Relaxed crystal structures

AlTaO4 (I41md), relaxed in HSE06:
{"group": "I4_1md", "cell": {"a": 6.465, "c": 5.904}, "sites": [["Ta", "4a", 0, 0, 0], ["Al", "4a", 0, 0, 0.5105], ["O", "8b", 0, 0.194, 0.2721], ["O", "8b", 0, 0.1991, 0.7594]]}

AlTaO4 (I41md), relaxed in r2SCAN:
{"group": "I4_1md", "cell": {"a": 6.468, "c": 5.914}, "sites": [["Ta", "4a", 0, 0, 0], ["Al", "4a", 0, 0, 0.5105], ["O", "8b", 0, 0.1941, 0.2728], ["O", "8b", 0, 0.1997, 0.7592]]}

Sr2AlTaO6 (Fm-3m), relaxed in HSE06:
{"group": "Fm-3m", "cell": {"a": 7.78}, "sites": [["Ta", "4a", 0, 0, 0], ["Al", "4b", 0.5, 0.5, 0.5], ["Sr", "8c", 0.25, 0.25, 0.25], ["O", "24e", 0.2539, 0, 0]]}

Ba2AlTaO6 (Fm-3m), relaxed in HSE06:
{"group": "Fm-3m", "cell": {"a": 7.959}, "sites": [["Ta", "4a", 0, 0, 0], ["Al", "4b", 0.5, 0.5, 0.5], ["Ba", "8c", 0.25, 0.25, 0.25], ["O", "24e", 0.2517, 0, 0]]}

TaBO4 (I41/a), relaxed in HSE06:
{"group": "I4_1/a", "origin": 2, "cell": {"a": 4.381, "c": 10.075}, "sites": [["B", "4a", 0, 0.25, 0.125], ["Ta", "4b", 0, 0.25, 0.625], ["O", "16f", 0.153, -0.0045, 0.1979]]}

LiBeTaO4 (Pnma), relaxed in HSE06:
{"group": "Pnma", "cell": {"a": 10.035, "b": 5.725, "c": 4.69}, "sites": [["Li", "4a", 0, 0, 0], ["Ta", "4c", 0.2696, 0.25, 1.0121], ["Be", "4c", 0.0871, 0.25, 0.4533], ["O", "4c", 0.108, 0.25, 0.7841], ["O", "4c", 0.4416, 0.25, 0.1809], ["O", "8d", 0.175, 0.0335, 0.291]]}
